Relaxed surfaces of TcZr5Ti3 (R3)

Miller indices refer to the conventional cell with roughly a = 8.4 Å, c = 8.9 Å. A slab's termination, or an adsorbate's site, needn't be the most stable one. Unless it was free, the lattice is the bulk crystal's, which may come from another functional.

A (10-11) slab (3 Tc, 9 Ti and 15 Zr atoms), relaxed in r2SCAN with the first 11 atoms held:
27
Lattice="5.6839 0 0 -0.5024 5.6616 0 0 0 30.7913" pbc="T T F"
Ti 2.694 4.875 12.021
Zr 5.1 3.551 13.135
Zr 2.202 2.406 13.715
Ti 4.617 0.652 14.256
Zr 1.26 5.232 14.798
Tc 3.673 4.013 15.486
Ti 0.241 2.726 16.008
Zr 3.086 1.539 16.633
Zr 5.14 5.616 17.253
Ti 2.192 4.326 17.656
Zr 4.598 3.002 18.77
Zr -0.218 4.162 7.658
Zr 2.576 2.963 8.113
Ti 5.202 1.361 8.736
Zr 2.286 0.103 9.13
Tc 4.162 4.537 9.845
Ti 0.766 3.284 10.35
Zr 3.542 2.05 10.975
Zr 0.467 0.514 11.649
Zr 1.717 1.842 19.371
Ti 4.109 0.104 19.957
Zr 0.684 4.726 20.455
Tc 3.153 3.421 21.103
Ti 5.475 2.066 21.609
Zr 2.591 0.906 22.333
Zr 4.606 4.861 22.778
Ti 1.661 3.687 23.067

A (10-11) slab (6 Tc, 18 Ti and 30 Zr atoms), relaxed in r2SCAN with the first 26 atoms held:
54
Lattice="7.6747 0 0 0 8.3859 0 0 0 31.9048" pbc="T T F"
Zr 0.87 2.955 12.111
Zr 4.707 7.148 12.111
Zr 1.427 0 12.732
Zr 5.264 4.193 12.732
Ti 6.159 1.303 13.135
Ti 2.322 5.496 13.135
Zr 2.969 2.828 14.248
Zr 6.807 7.021 14.248
Zr 4.005 0 14.828
Zr 0.168 4.193 14.828
Ti 0.505 1.227 15.37
Ti 4.342 5.42 15.37
Zr 5.454 2.603 15.912
Zr 1.617 6.796 15.912
Tc 6.184 0 16.599
Tc 2.346 4.193 16.599
Ti 2.918 1.663 17.121
Ti 6.755 5.856 17.121
Zr 0.126 2.955 17.746
Zr 3.963 7.148 17.746
Zr 0.683 0 18.367
Zr 4.52 4.193 18.367
Ti 5.415 1.303 18.77
Ti 1.578 5.496 18.77
Zr 2.225 2.828 19.883
Zr 6.063 7.021 19.883
Ti 6.97 1.548 8.029
Zr 3.764 2.922 8.68
Zr 7.521 7.217 8.679
Zr 4.722 0.075 9.132
Zr 0.817 4.162 9.227
Ti 1.384 1.258 9.769
Ti 5.254 5.456 9.86
Zr 2.377 6.73 10.25
Zr 6.163 2.645 10.379
Tc 6.909 0.007 10.94
Tc 3.086 4.161 10.903
Ti 3.65 1.626 11.412
Ti 7.53 5.837 11.446
Zr 3.302 0.016 20.519
Zr 7.044 4.156 20.463
Ti 7.34 1.238 21.101
Ti 3.615 5.438 21.089
Zr 0.853 6.904 21.52
Zr 4.653 2.627 21.77
Tc 1.535 4.231 22.211
Tc 5.426 8.277 22.179
Ti 1.976 1.604 22.659
Ti 5.958 5.739 22.716
Zr 7.078 3.016 23.44
Zr 3.185 7.225 23.441
Zr 3.556 4.254 23.923
Zr 7.354 8.238 23.868
Ti 0.775 5.565 24.203

A (2-1-13) slab (5 Tc, 15 Ti and 25 Zr atoms), relaxed in r2SCAN with the first 9 atoms held:
45
Lattice="5.6839 0 0 -0.5024 13.1416 0 0 0 25.1814" pbc="T T F"
Ti 3.699 4.466 12.355
Zr 0.963 5.805 12.544
Ti 1.246 8.843 12.608
Zr 2.265 11.625 12.589
Ti 5.12 12.834 12.563
Zr 4.091 7.502 12.663
Tc 4.677 10.229 12.688
Zr 3.206 1.509 12.826
Zr 0.421 2.793 12.794
Zr 4.538 10.773 7.552
Zr 3.397 1.249 7.661
Ti 0.565 2.605 7.924
Zr 1.271 8.874 7.932
Zr 3.648 4.343 7.952
Zr 0.765 5.703 7.981
Ti 4.182 7.694 7.952
Tc 0.102 0.13 8.076
Ti 1.783 11.75 8.078
Ti 3.756 12.535 9.958
Zr 2.766 6.485 10.073
Zr 1.572 0.739 10.214
Zr 4.585 2.332 10.22
Ti 1.77 3.76 10.168
Tc 5.153 5.076 10.223
Zr 3.138 9.526 10.152
Ti -0.005 7.667 10.251
Zr 0.331 10.77 10.315
Ti 3.225 9.55 14.76
Ti 5.064 4.801 15.002
Ti 1.24 0.843 15.068
Tc 4.642 2.176 15.101
Zr 2.207 3.636 15.12
Zr 0.551 10.943 15.071
Zr 3.601 12.527 15.102
Zr 2.725 6.636 15.218
Zr 0.01 7.961 15.152
Ti 3.123 1.448 17.096
Ti 0.706 5.868 17.186
Tc 4.198 7.403 17.247
Zr 0.336 2.882 17.272
Ti 4.599 9.956 17.255
Zr 1.82 8.742 17.438
Zr -0.414 12.899 17.499
Zr 3.58 4.782 17.576
Zr 2.477 11.758 17.857

A (10-10) slab (5 Tc, 15 Ti and 25 Zr atoms), relaxed in r2SCAN with the first 9 atoms held:
45
Lattice="8.3859 0 0 0 8.9323 0 0 0 25.1426" pbc="T T F"
Ti 1.303 5.185 12.342
Zr 6.796 1.003 12.52
Zr 7.148 6.958 12.463
Tc 4.193 0.003 12.593
Zr 4.193 2.811 12.593
Zr 4.193 6.134 12.593
Ti 1.663 8.163 12.638
Ti 1.227 2.208 12.801
Zr 7.021 3.981 12.797
Zr 6.739 4.029 7.661
Zr 4.319 0.45 7.785
Zr 7.335 1.121 7.824
Ti 1.528 8.432 7.841
Ti 1.826 2.278 7.858
Zr 4.249 5.909 7.855
Tc 4.227 3.105 8.008
Zr 7.126 6.997 8.017
Ti 1.224 5.136 8.118
Ti 5.563 2.209 9.925
Zr 0.015 3.111 10.115
Zr 2.966 4.06 10.13
Zr 2.561 6.995 10.068
Ti 5.853 5.195 10.173
Tc 8.378 5.952 10.168
Zr 0.035 8.811 10.236
Zr 2.885 1.017 10.344
Ti 5.436 8.114 10.253
Ti 5.518 8.138 14.839
Zr 2.619 3.973 14.912
Zr 8.313 0.197 14.967
Zr 2.938 0.979 14.961
Tc 8.344 3.021 15.011
Ti 5.821 2.202 15.063
Zr 8.339 5.902 15.147
Ti 5.434 5.103 15.222
Zr 2.827 6.934 15.171
Ti 1.244 2.155 17.01
Tc 4.107 5.834 17.218
Ti 1.181 8.097 17.188
Zr 4.165 3.134 17.312
Zr 7.141 3.87 17.275
Ti 1.732 5.113 17.401
Zr 6.638 6.895 17.379
Zr 6.803 0.901 17.47
Zr 4.078 8.605 17.468

A (01-12) slab (3 Tc, 9 Ti and 15 Zr atoms), relaxed in r2SCAN with the first 9 atoms held:
27
Lattice="5.6839 0 0 0 8.3859 0 0 0 25.8081" pbc="T T F"
Zr 3.589 1.59 11.304
Ti 0.743 2.89 11.64
Tc 4.175 4.193 12.118
Zr 1.763 5.558 12.427
Ti 4.617 6.723 12.753
Zr 2.202 0 13.53
Zr 5.1 1.238 13.87
Ti 2.694 2.966 13.935
Zr 5.642 4.193 14.504
Zr 4.214 5.979 7.612
Ti 1.32 7.047 8.183
Zr 2.453 1.275 8.478
Tc 4.773 8.328 8.539
Ti 5.218 2.492 9.064
Zr 2.705 4.206 9.613
Zr 5.576 5.427 10.118
Ti 3.205 7.139 10.169
Zr 0.568 0.061 10.777
Zr 3.069 5.679 15.11
Ti 0.24 7.128 15.467
Tc 3.596 0.006 15.859
Zr 1.183 1.5 16.305
Ti 4.014 2.665 16.46
Zr 1.862 4.253 17.514
Zr 4.697 5.468 17.547
Ti 2.043 7.137 17.545
Zr 4.909 0.038 18.035

A (12-32) slab (5 Tc, 15 Ti and 25 Zr atoms), relaxed in r2SCAN with the first 16 atoms held:
45
Lattice="7.6747 0 0 -0.7442 10.1033 0 0 0 26.1984" pbc="T T F"
Zr 7.551 0.697 10.987
Zr 5.264 7.608 11.305
Zr 0.87 6.234 11.48
Ti 3.662 4.813 11.683
Tc 6.928 3.142 12.177
Zr 2.361 1.438 12.493
Ti 4.342 10.097 12.811
Zr 0.168 8.777 13.045
Ti 6.159 5.434 13.252
Zr 2.969 7.32 13.325
Zr 1.427 4.127 13.644
Zr 4.707 2.754 13.819
Ti 7.5 1.333 14.021
Tc 2.346 9.765 14.516
Zr 5.454 8.061 14.832
Ti 0.505 6.617 15.149
Zr 2.225 8.233 7.938
Tc 0.099 0.007 7.992
Ti 5.155 6.973 8.335
Zr 0.857 5.488 8.382
Zr 3.748 4.148 8.637
Ti 7.04 2.363 8.721
Zr 2.188 0.978 9.015
Zr 4.703 9.723 9.045
Ti -0.166 8.306 9.48
Tc 3.073 6.551 9.788
Zr 6.22 4.914 10.148
Ti 1.342 3.518 10.483
Zr 4.689 2.193 10.679
Ti 2.408 8.992 10.886
Zr 3.97 5.292 15.412
Ti 2.305 1.946 15.654
Zr 6.841 3.784 15.671
Zr 5.257 0.608 15.949
Zr 0.124 9.38 16.182
Ti 2.886 7.917 16.427
Tc 6.143 6.316 16.873
Ti 4.44 3.175 17.329
Zr 1.663 4.546 17.263
Zr 0.059 1.766 17.641
Ti 5.323 8.673 17.811
Zr 3.074 0.28 17.939
Zr 0.627 7.298 18.221
Ti 6.707 4.542 18.528
Zr 3.994 5.976 18.486

A (11-23) slab (5 Tc, 15 Ti and 25 Zr atoms), relaxed in r2SCAN with the first 18 atoms held:
45
Lattice="5.6839 0 0 0.5024 13.1416 0 0 0 26.9945" pbc="T T F"
Ti 4.202 6.327 11.312
Ti 0.441 10.266 11.268
Ti 1.748 1.804 11.52
Zr 1.466 7.337 12.212
Tc 5.18 2.913 12.355
Zr 3.709 11.632 12.493
Zr 2.767 4.13 13.047
Zr 0.923 12.718 13.177
Zr 4.593 8.684 13.251
Ti 3.699 1.213 13.74
Ti 5.622 5.151 13.695
Ti 1.748 9.831 13.948
Zr 0.963 2.222 14.639
Tc 5.18 10.94 14.783
Zr 3.206 6.517 14.921
Zr 2.767 12.157 15.474
Zr 0.421 7.604 15.605
Zr 4.091 3.569 15.679
Zr 4.257 8.682 7.75
Tc 5.608 0.04 7.944
Zr 3.359 1.104 8.085
Zr 1.402 9.789 8.377
Zr 5.208 5.792 8.458
Ti 0.469 2.2 9.009
Ti 4.764 11.44 9.009
Ti 2.444 6.87 9.182
Tc 5.671 8.007 9.892
Zr 1.979 12.47 9.878
Zr 3.652 3.666 9.979
Zr 3.224 9.301 10.591
Zr 4.569 0.668 10.793
Zr 0.872 4.66 10.779
Ti 5.108 0.039 16.079
Ti 3.715 9.248 16.177
Ti 1.29 4.723 16.425
Zr 0.947 10.28 17.049
Tc 4.637 5.879 17.156
Zr 2.821 1.35 17.403
Zr 5.705 2.545 17.956
Zr 2.159 7.138 18.001
Zr 4.085 11.535 18.058
Ti 5.029 8.133 18.363
Ti 1.347 12.789 18.368
Ti 3.082 4.252 18.451
Zr 0.3 5.245 19.253

A (21-31) slab (4 Tc, 12 Ti and 20 Zr atoms), relaxed in r2SCAN with the first 15 atoms held:
36
Lattice="5.6839 0 0 -1.5072 12.1588 0 0 0 25.0274" pbc="T T F"
Zr -0.041 11.504 10.479
Ti 0.743 8.366 10.714
Zr 2.265 5.009 11.105
Ti 2.694 10.547 11.434
Zr 3.206 2.002 11.455
Zr 3.589 7.603 11.818
Tc 4.677 4.247 12.28
Ti -0.062 0.699 12.748
Zr -0.584 9.89 13.034
Zr 0.461 6.487 13.103
Ti 1.246 3.349 13.338
Zr 1.26 12.151 13.729
Ti 3.197 5.53 14.058
Zr 2.202 9.144 14.079
Zr 4.091 2.587 14.442
Ti -0.997 10.765 7.742
Zr -0.246 7.701 7.911
Zr 0.931 4.359 8.066
Ti 1.868 1.256 8.446
Zr 1.722 9.997 8.481
Zr 2.511 6.837 8.814
Ti 3.659 3.687 8.908
Zr 4.635 0.549 9.064
Tc 4.152 9.227 9.652
Ti -0.467 5.784 10.135
Zr 0.389 2.738 10.469
Tc 3.696 11.391 14.904
Ti 4.556 7.822 15.205
Zr -0.079 4.814 15.625
Zr 1.072 1.454 15.691
Ti 0.472 10.511 15.966
Zr 1.645 7.21 16.256
Ti 3.779 0.529 16.495
Zr 2.79 4.155 16.709
Zr 3.287 9.764 16.932
Tc 3.928 6.344 16.959

A (22-43) slab (6 Tc, 18 Ti and 30 Zr atoms), relaxed in r2SCAN with the first 27 atoms held:
54
Lattice="7.6747 0 0 3.0932 13.7833 0 0 0 25.1836" pbc="T T F"
Ti 7.5 7.86 10.725
Ti 6.159 12.033 10.662
Zr 4.707 9.295 10.766
Zr 9.102 10.678 10.827
Tc 3.091 6.129 10.928
Zr 4.749 1.579 11.026
Ti 1.249 2.92 11.019
Zr 6.198 4.397 10.951
Zr 7.551 0.096 11.055
Ti 3.662 4.034 12.439
Ti 2.322 8.206 12.376
Zr 8.544 5.469 12.481
Zr 5.264 6.852 12.541
Tc 6.928 2.303 12.643
Zr 2.361 0.57 12.665
Zr 4.005 11.535 12.74
Ti 8.18 12.876 12.733
Zr 6.807 10.053 12.769
Ti 6.159 4.38 14.09
Ti 7.5 0.207 14.153
Zr 4.707 1.642 14.195
Zr 1.427 3.025 14.255
Ti 4.342 9.05 14.447
Zr 9.292 10.527 14.379
Tc 6.184 12.26 14.357
Zr 2.969 6.226 14.483
Zr 7.842 7.709 14.454
Zr 4.706 9.226 7.584
Zr 6.05 11.917 7.598
Zr 7.475 7.846 7.698
Ti 8.975 10.593 7.789
Tc 3.183 13.737 7.988
Zr 8.524 13.145 8.974
Ti 7.032 2.112 9.069
Ti 3.641 11.698 9.141
Zr 2.194 0.699 9.188
Zr 2.373 8.204 9.205
Tc 6.898 9.934 9.186
Zr 8.528 5.437 9.334
Zr 3.727 3.96 9.387
Ti 5.225 6.823 9.387
Ti 2.246 0.634 15.669
Ti 6.691 10.009 15.864
Zr 8.283 12.887 15.886
Zr 3.94 3.878 16.017
Ti 8.237 5.266 16.003
Tc 2.313 8.395 16.047
Zr 3.936 11.617 15.985
Zr 6.897 2.323 16.1
Zr 5.516 6.681 16.131
Ti 2.862 6.361 17.439
Ti 9.192 10.382 17.352
Zr 7.834 7.727 17.615
Zr 4.409 9.085 17.55
